Relaxed point defects in Zr2O7Li6 (C2/c)

Each is one defect in a periodic cell, named by the atoms that it adds and removes. Nearby atoms may have rearranged, and its site needn't be the most stable one. Unless it was free, the lattice is the bulk crystal's, which may come from another functional.

One O vacancy (Li36O41Zr12, charge +2), loosely relaxed in r2SCAN:
89
Lattice="-1.8126 0 10.0357 5.2087 -8.9682 0.0028 5.2087 8.9682 0.0028" pbc="T T T"
O 6.586 -5.19 0.025
O 1.393 -2.195 0.031
O 3.851 -0.784 0.013
O 3.811 5.226 0.017
O 3.904 -3.721 0.215
O 9.121 -0.707 0.184
O 3.905 2.276 0.212
Li 5.724 -0.771 0.682
Li 5.729 -6.829 0.843
Li 8.123 -2.163 0.931
Li 5.707 5.131 0.897
Li 2.849 -5.179 1.047
Li 0.517 -0.598 1.023
Li 5.725 2.38 1.008
Li 5.686 -3.649 1.071
Li 2.887 0.779 1.074
Zr 8.313 0.793 1.296
Zr 3.057 -2.27 1.354
Zr 3.057 3.706 1.353
O 4.746 -8.097 2.532
O 2.094 -3.662 2.537
O 2.175 -0.692 2.479
O 7.346 -0.697 2.476
O 7.322 2.284 2.454
O 4.723 3.928 2.538
O 7.179 -3.817 2.626
O 2.2 2.259 2.551
O 4.684 -2.341 2.716
Zr 6.545 -2.105 3.536
Zr 1.273 0.704 3.662
Zr 6.435 3.715 3.656
Li 3.552 -3.534 3.874
Li 6.673 0.871 3.931
Li 1.587 3.591 3.851
Li 1.386 -2.21 3.955
Li 9.079 -0.53 3.975
Li 3.817 2.361 3.983
Li 3.837 -6.816 4.124
Li 3.792 5.099 4.141
Li 3.807 -0.901 4.152
O 0.398 -0.734 4.815
O 5.607 2.249 4.804
O 2.972 -5.154 4.95
O 8.071 -2.262 4.976
O 5.661 -0.878 5.015
O 2.921 0.788 5.016
O 0.469 2.274 5.01
O 5.68 5.19 5.05
O 3.027 -2.262 5.247
O 8.198 0.718 5.206
O 2.97 3.749 5.232
Li 4.768 0.872 5.877
Li 4.799 6.834 5.877
Li -0.396 0.579 6.042
Li 4.813 3.584 6.03
Li 4.608 -5.369 6.143
Li 1.954 -0.771 6.082
Li 7.139 2.191 6.072
Li 4.686 -2.139 6.252
Li 2.246 5.214 6.306
Zr 2.14 -3.714 6.376
Zr 7.361 -0.728 6.371
Zr 2.137 2.27 6.37
O 6.395 -2.346 7.393
O 6.467 3.651 7.44
O 3.883 -3.955 7.479
O 1.197 0.702 7.463
O 3.845 2.09 7.511
O 3.848 8.013 7.519
O 1.302 -2.299 7.6
O 6.451 0.663 7.555
O 1.277 3.7 7.578
Zr 5.536 2.292 8.647
Zr 5.537 -3.716 8.694
Zr 0.35 -0.72 8.687
Li 2.866 -2.387 9.035
Li 5.75 -0.733 8.955
Li 8.122 0.604 8.989
Li 0.534 2.209 8.986
Li 2.893 3.608 9.026
Li 5.733 5.226 8.996
Li 2.905 0.9 9.149
Li 2.911 -5.125 9.189
Li 2.966 6.847 9.206
O 4.697 -2.245 9.82
O -0.498 0.731 9.824
O 4.702 3.733 9.812
O 4.791 0.808 10.021
O 7.241 2.216 10.006

One O vacancy (Li36O41Zr12), loosely relaxed in r2SCAN:
89
Lattice="-1.8126 0 10.0357 5.2087 -8.9682 0.0028 5.2087 8.9682 0.0028" pbc="T T T"
O 6.589 -5.188 0.015
O 1.383 -2.208 0.017
O 6.592 0.794 0.041
O 3.91 -3.72 0.217
O 9.123 -0.723 0.234
O 3.902 2.256 0.206
Li 5.716 -6.803 0.79
Li 5.686 -0.85 0.853
Li 5.693 5.117 0.861
Li 5.725 -3.593 1.024
Li 0.538 -0.646 0.973
Li 2.849 0.778 1.046
Li 5.716 2.386 1.034
Li 2.903 -5.22 1.078
Li 8.094 -2.221 1.071
Zr 3.055 -2.267 1.356
Zr 8.303 0.717 1.399
Zr 3.053 3.708 1.354
O 7.338 -3.667 2.446
O 2.094 -0.666 2.425
O 4.755 -2.038 2.511
O 2.149 2.295 2.55
O 7.372 2.296 2.479
O 4.757 3.884 2.508
O 2.173 -3.666 2.578
O 7.416 -0.67 2.598
Zr 1.212 0.721 3.629
Zr 6.454 -2.268 3.668
Zr 6.456 3.708 3.671
Li 6.61 -5.221 3.947
Li 3.784 -3.591 3.998
Li 1.416 -2.219 3.952
Li 6.661 0.778 3.978
Li 3.793 2.384 3.99
Li 8.971 -0.648 4.051
Li 3.787 -6.802 4.226
Li 3.825 -0.849 4.171
Li 3.817 5.118 4.163
O 5.6 -3.72 4.806
O 0.387 -0.722 4.787
O 5.608 2.257 4.815
O 2.921 -5.187 5.009
O 8.126 -2.208 5.007
O 5.679 -0.786 5.045
O 2.922 0.791 4.985
O 0.454 2.199 5.02
O 5.672 5.193 5.042
O 2.99 -2.25 5.229
O 2.991 3.723 5.215
O 8.199 0.742 5.273
Li 4.781 -5.112 5.885
Li 4.782 0.861 5.872
Li 4.773 6.836 5.882
Li 4.806 -2.386 6.047
Li -0.395 0.613 6.024
Li 1.964 -0.758 6.051
Li 7.158 2.224 6.099
Li 4.806 3.584 6.056
Li 1.958 5.201 6.067
Zr 2.148 2.26 6.348
Zr 2.143 -3.71 6.376
Zr 7.347 -0.723 6.395
O 1.234 0.672 7.448
O 3.849 -3.894 7.53
O 6.429 -2.311 7.471
O 3.848 2.106 7.528
O 6.442 3.668 7.483
O 3.849 8.02 7.528
O 1.265 -2.313 7.589
O 6.46 0.671 7.612
O 1.255 3.665 7.575
Zr 5.554 -3.71 8.684
Zr 0.349 -0.724 8.663
Zr 5.548 2.263 8.706
Li 2.891 -2.386 9.013
Li 5.733 -0.76 9.005
Li 8.092 0.613 9.033
Li 0.539 2.223 8.96
Li 2.892 3.585 9.004
Li 5.737 5.202 8.993
Li 2.914 -5.11 9.171
Li 2.917 0.861 9.188
Li 2.924 6.834 9.178
O 4.707 -2.25 9.831
O -0.502 0.742 9.786
O 4.708 3.722 9.846
O 2.018 -0.786 10.013
O 7.242 2.198 10.034
O 2.025 5.192 10.017

One O vacancy (Li36O41Zr12, charge +1, atomic moments summing to 0.3 μB), loosely relaxed in r2SCAN:
89
Lattice="-1.8126 0 10.0357 5.2087 -8.9682 0.0028 5.2087 8.9682 0.0028" pbc="T T T"
O 6.584 -5.194 0.023
O 1.378 -2.201 0.018
O 6.59 0.789 0.014
O 3.9 -3.723 0.212
O 9.113 -0.728 0.21
O 3.905 2.258 0.21
Li 5.685 -0.825 0.772
Li 5.702 -6.836 0.857
Li 5.683 5.123 0.864
Li 5.699 -3.616 1.048
Li 8.108 -2.212 0.997
Li 0.513 -0.6 1.023
Li 5.724 2.383 1.018
Li 2.859 -5.195 1.054
Li 2.877 0.767 1.057
Zr 3.047 -2.271 1.348
Zr 8.286 0.756 1.329
Zr 3.058 3.704 1.347
O 4.755 -8.059 2.517
O 7.279 -3.728 2.525
O 2.146 -0.682 2.453
O 7.33 2.299 2.452
O 4.745 3.926 2.512
O 2.152 -3.666 2.567
O 4.729 -2.172 2.591
O 7.384 -0.673 2.568
O 2.19 2.295 2.573
Zr 6.512 -2.173 3.59
Zr 1.259 0.711 3.662
Zr 6.446 3.711 3.659
Li 3.664 -3.56 3.917
Li 1.519 3.672 3.894
Li 1.413 -2.214 3.959
Li 9.031 -0.563 3.988
Li 6.663 0.82 3.953
Li 3.802 2.374 3.993
Li 3.836 -6.819 4.141
Li 3.807 5.115 4.147
Li 3.825 -0.879 4.153
O 0.394 -0.736 4.807
O 5.606 2.251 4.805
O 2.941 -5.18 4.985
O 8.104 -2.233 5.001
O 5.671 -0.828 5.038
O 2.925 0.785 5.004
O 0.469 2.231 5.03
O 5.678 5.195 5.043
O 3.012 -2.258 5.233
O 8.206 0.732 5.226
O 2.989 3.737 5.23
Li 4.771 0.863 5.873
Li 4.783 6.835 5.872
Li 4.695 -5.238 6.011
Li -0.395 0.598 6.039
Li 4.817 3.591 6.035
Li 4.754 -2.262 6.143
Li 1.958 -0.77 6.075
Li 7.161 2.211 6.073
Li 2.115 5.217 6.196
Zr 2.141 -3.711 6.375
Zr 7.358 -0.716 6.382
Zr 2.142 2.268 6.371
O 6.413 -2.316 7.445
O 3.865 -3.943 7.504
O 1.204 0.694 7.459
O 3.844 2.067 7.524
O 6.435 3.666 7.452
O 3.845 8.023 7.526
O 1.287 -2.3 7.594
O 6.466 0.676 7.585
O 1.274 3.685 7.585
Zr 5.542 -3.714 8.688
Zr 0.342 -0.717 8.675
Zr 5.54 2.278 8.67
Li 2.872 -2.39 9.02
Li 5.739 -0.758 8.977
Li 8.103 0.601 9.004
Li 0.526 2.209 8.982
Li 2.886 3.594 9.015
Li 5.734 5.211 8.983
Li 2.915 -5.124 9.191
Li 2.916 0.875 9.163
Li 2.937 6.845 9.186
O 4.697 -2.254 9.829
O -0.507 0.732 9.823
O 4.696 3.729 9.82
O 2.026 -0.785 10.024
O 7.232 2.206 10.015
O 2.008 5.208 10.029
